Relaxed structures: Pm-3m CuAu3(110) on F-43m AlAs(110)

1 cell of CuAu3(110) on 1 of AlAs(110), with [001] along [1-10]; the film is strained by +0.2% and +0.2% in the plane and +0.1% along its normal. The learned potential PET-MAD placed the film on the substrate, for up to three pairs of terminations. DFT then relaxed up to 6 Å on each side of the interface, with the rest of the substrate held and the rest of the film rigid, and the same atoms of each slab alone.

The interface (9 Al, 9 As, 15 Au and 5 Cu atoms), relaxed in r2SCAN+rVV10:
38
Lattice="4.0073 0 0 0 5.6672 0 0 0 44.8" pbc="T T F"
As 2 4.08 6.899
Al 4.004 5.238 7.578
Al 2.004 2.849 9.021
As 4.007 1.425 9.134
As 2.005 4.222 11.098
Al 0.002 5.653 11.137
As 0 1.417 13.12
Al 2.004 2.834 13.12
Al 0 0 15.124
As 2.004 4.25 15.124
As 0 1.417 17.128
Al 2.004 2.834 17.128
As 1.984 4.255 19.117
Al 3.987 5.665 19.126
As 3.971 1.414 21.135
Al 1.979 2.837 21.113
As 2.013 4.283 23.115
Al 0.042 0.091 23.241
Au 0.929 2.313 24.316
Au 3.051 0.765 25.53
Cu 2.95 3.663 25.499
Au 1.043 4.958 26.819
Au 1.06 2.113 27.09
Au 3.067 3.678 28.319
Cu 3.036 0.775 28.356
Au 1.057 5.115 29.739
Au 1.072 2.299 29.839
Au 3.08 0.826 31.189
Cu 3.08 3.66 31.189
Au 1.076 2.243 32.605
Au 1.076 5.077 32.605
Cu 3.079 0.767 34.023
Au 3.081 3.707 34.016
Au 1.075 2.131 35.311
Au 1.076 4.99 35.645
Cu 3.081 3.659 36.753
Au 3.081 0.823 36.878
Au 1.079 2.541 37.977

The strained slab of Pm-3m CuAu3(110) alone (15 Au and 5 Cu atoms), relaxed in r2SCAN+rVV10:
20
Lattice="4.0073 0 0 0 5.6672 0 0 0 26.88" pbc="T T F"
Au 1.01 2.469 6.71
Au 3.012 0.779 7.753
Cu 3.013 3.623 7.882
Au 1.009 4.949 8.967
Au 1.007 2.088 9.368
Cu 3.01 0.768 10.605
Au 3.012 3.7 10.592
Au 1.008 5.118 11.964
Au 1.008 2.288 12.075
Au 3.012 0.814 13.422
Cu 3.012 3.647 13.422
Au 1.008 2.231 14.838
Au 1.008 5.064 14.838
Au 3.013 3.695 16.25
Cu 3.011 0.755 16.257
Au 1.008 2.119 17.544
Au 1.008 4.977 17.878
Cu 3.013 3.647 18.986
Au 3.013 0.811 19.112
Au 1.011 2.528 20.211

The interface (9 Al, 9 As, 15 Au and 5 Cu atoms), relaxed in r2SCAN+rVV10:
38
Lattice="4.0073 0 0 0 5.6672 0 0 0 44.8" pbc="T T F"
As 2 4.08 7.188
Al 4.004 5.238 7.867
Al 2.004 2.849 9.31
As 4.007 1.425 9.423
As 2.005 4.222 11.386
Al 0.002 5.653 11.426
As 0 1.417 13.409
Al 2.004 2.834 13.409
Al 0 0 15.412
As 2.004 4.25 15.412
As 0 1.417 17.416
Al 2.004 2.834 17.416
Al 4.003 0.012 19.445
As 1.998 4.269 19.382
Al 1.995 2.797 21.319
As 3.998 1.414 21.476
As 1.988 4.32 23.205
Al 3.99 0.159 23.635
Au 1.976 2.408 24.881
Cu 1.976 5.333 25.299
Au 3.979 0.995 26.247
Au 3.977 3.792 26.396
Cu 1.972 2.441 27.764
Au 1.973 5.311 27.886
Au 3.975 1.112 29.158
Au 3.977 3.906 29.223
Au 1.972 2.492 30.633
Cu 1.972 5.325 30.633
Au 3.976 1.075 32.049
Au 3.976 3.908 32.049
Cu 1.971 2.494 33.466
Au 1.973 5.327 33.472
Au 3.975 1.087 34.851
Au 3.976 3.898 34.85
Au 1.973 2.492 36.345
Cu 1.973 5.329 36.378
Au 3.977 1.018 37.649
Au 3.978 3.968 37.645

The strained slab of Pm-3m CuAu3(110) alone (15 Au and 5 Cu atoms), relaxed in r2SCAN+rVV10:
20
Lattice="4.0073 0 0 0 5.6672 0 0 0 25.6" pbc="T T F"
Au 1.966 2.459 6.562
Cu 1.966 5.293 6.674
Au 3.969 1.017 7.71
Au 3.969 3.901 7.71
Cu 1.965 2.46 9.243
Au 1.966 5.293 9.266
Au 3.97 1.054 10.612
Au 3.97 3.865 10.612
Au 1.967 2.46 12.039
Cu 1.967 5.293 12.039
Au 3.97 1.043 13.455
Au 3.97 3.876 13.455
Cu 1.966 2.462 14.871
Au 1.967 5.295 14.878
Au 3.969 1.055 16.256
Au 3.97 3.866 16.256
Au 1.968 2.46 17.751
Cu 1.967 5.297 17.783
Au 3.972 0.986 19.054
Au 3.972 3.936 19.051

The interface (9 Al, 9 As, 15 Au and 5 Cu atoms), relaxed in r2SCAN+rVV10:
38
Lattice="4.0073 0 0 0 5.6672 0 0 0 44.8" pbc="T T F"
As 2 4.08 6.948
Al 4.004 5.238 7.628
Al 2.004 2.849 9.07
As 4.007 1.425 9.184
As 2.005 4.222 11.147
Al 0.002 5.653 11.187
As 0 1.417 13.169
Al 2.004 2.834 13.169
Al 0 0 15.173
As 2.004 4.25 15.173
As 0 1.417 17.177
Al 2.004 2.834 17.177
As 2.003 4.252 19.173
Al 4.006 5.661 19.181
As 0.02 1.419 21.18
Al 2.025 2.8 21.151
As 1.942 4.256 23.095
Al 3.943 5.656 23.169
Au 3.163 0.89 25.335
Au 3.004 3.724 25.302
Au 1.059 2.345 26.739
Cu 1.056 5.183 26.708
Au 3.048 0.956 28.148
Au 3.067 3.799 28.098
Cu 1.067 2.366 29.538
Au 1.063 5.189 29.532
Au 3.075 0.946 30.945
Au 3.075 3.779 30.945
Au 1.071 2.363 32.36
Cu 1.071 5.196 32.36
Au 3.075 0.956 33.778
Au 3.074 3.768 33.779
Cu 1.066 2.364 35.149
Au 1.071 5.196 35.111
Au 3.076 0.924 36.695
Au 3.075 3.805 36.698
Cu 1.073 5.2 37.715
Au 1.072 2.363 37.855

The strained slab of Pm-3m CuAu3(110) alone (15 Au and 5 Cu atoms), relaxed in r2SCAN+rVV10:
20
Lattice="4.0073 0 0 0 5.6672 0 0 0 25.6" pbc="T T F"
Au 3.06 0.869 6.553
Au 3.06 3.825 6.553
Cu 1.056 5.181 7.816
Au 1.057 2.347 7.857
Au 3.06 0.937 9.334
Au 3.06 3.755 9.335
Cu 1.057 2.346 10.708
Au 1.057 5.18 10.707
Au 3.061 0.929 12.143
Au 3.061 3.763 12.143
Au 1.057 2.346 13.559
Cu 1.057 5.18 13.559
Au 3.06 0.939 14.977
Au 3.06 3.751 14.978
Cu 1.051 2.348 16.348
Au 1.057 5.18 16.31
Au 3.062 0.907 17.894
Au 3.061 3.788 17.897
Cu 1.058 5.183 18.914
Au 1.058 2.347 19.055
